Relaxed crystal structures

Y3Fe2Ge7 (Cmmm), relaxed in r2SCAN:
{"group": "Cmmm", "cell": {"a": 4.212, "b": 25.172, "c": 4.199}, "sites": [["Y", "2a", 0, 0, 0], ["Y", "4j", 0, 0.3155, 0.5], ["Fe", "4i", 0, 0.1276, 0], ["Ge", "2c", 0.5, 0, 0.5], ["Ge", "4i", 0, 0.2195, 0], ["Ge", "4i", 0, 0.4102, 0], ["Ge", "4j", 0, 0.0893, 0.5]]}

Ce3Rh2Ge7 (C2/m), relaxed in r2SCAN:
{"group": "C2/m", "cell": {"a": 8.617, "b": 8.667, "c": 13.178, "beta": 99.51}, "sites": [["Ce", "4g", 0, 0.25, 0], ["Ce", "4i", 0.158, 0, 0.633], ["Ce", "4i", 0.3399, 0, 0.3616], ["Rh", "8j", 0.0645, 0.25, 0.2563], ["Ge", "4i", 0.0251, 0, 0.1694], ["Ge", "4i", 0.2472, 0, 0.9891], ["Ge", "4i", 0.4395, 0, 0.8303], ["Ge", "8j", 0.1103, 0.2526, 0.444], ["Ge", "8j", 0.2076, 0.2322, 0.831]]}

U3Fe2Si7 (Cmmm), relaxed in r2SCAN:
{"group": "Cmmm", "cell": {"a": 3.979, "b": 24.59, "c": 4.034}, "sites": [["U", "2a", 0, 0, 0], ["U", "4j", 0, 0.3164, 0.5], ["Fe", "4i", 0, 0.1268, 0], ["Si", "2c", 0.5, 0, 0.5], ["Si", "4i", 0, 0.2202, 0], ["Si", "4i", 0, 0.4136, 0], ["Si", "4j", 0, 0.0868, 0.5]]}

U3Fe2Ge7 (Cmmm), relaxed in r2SCAN:
{"group": "Cmmm", "cell": {"a": 4.166, "b": 25.148, "c": 4.246}, "sites": [["U", "2a", 0, 0, 0], ["U", "4j", 0, 0.3162, 0.5], ["Fe", "4i", 0, 0.1256, 0], ["Ge", "2c", 0.5, 0, 0.5], ["Ge", "4i", 0, 0.2193, 0], ["Ge", "4i", 0, 0.414, 0], ["Ge", "4j", 0, 0.0868, 0.5]]}

Ce3Os2Ge7 (Cmmm), relaxed in r2SCAN:
{"group": "Cmmm", "cell": {"a": 4.356, "b": 25.831, "c": 4.355}, "sites": [["Ce", "2a", 0, 0, 0], ["Ce", "4j", 0, 0.3173, 0.5], ["Os", "4i", 0, 0.1268, 0], ["Ge", "2c", 0.5, 0, 0.5], ["Ge", "4i", 0, 0.2205, 0], ["Ge", "4i", 0, 0.4157, 0], ["Ge", "4j", 0, 0.0843, 0.5]]}

Lu3Fe2Ge7 (Cmmm), relaxed in r2SCAN:
{"group": "Cmmm", "cell": {"a": 4.219, "b": 24.704, "c": 4.1}, "sites": [["Lu", "2a", 0, 0, 0], ["Lu", "4j", 0, 0.3162, 0.5], ["Fe", "4i", 0, 0.1284, 0], ["Ge", "2c", 0.5, 0, 0.5], ["Ge", "4i", 0, 0.2207, 0], ["Ge", "4i", 0, 0.4099, 0], ["Ge", "4j", 0, 0.0876, 0.5]]}

Y3Fe2Ge7 (C2/m), relaxed in r2SCAN:
{"group": "C2/m", "cell": {"a": 8.462, "b": 8.416, "c": 12.749, "beta": 99.58}, "sites": [["Y", "4g", 0, 0.2499, 0], ["Y", "4i", 0.1574, 0, 0.6293], ["Y", "4i", 0.3416, 0, 0.3665], ["Fe", "8j", 0.0641, 0.2501, 0.2564], ["Ge", "4i", 0.0344, 0, 0.1806], ["Ge", "4i", 0.2433, 0, 0.9731], ["Ge", "4i", 0.4445, 0, 0.8197], ["Ge", "8j", 0.11, 0.2505, 0.4398], ["Ge", "8j", 0.2046, 0.2411, 0.8179]]}
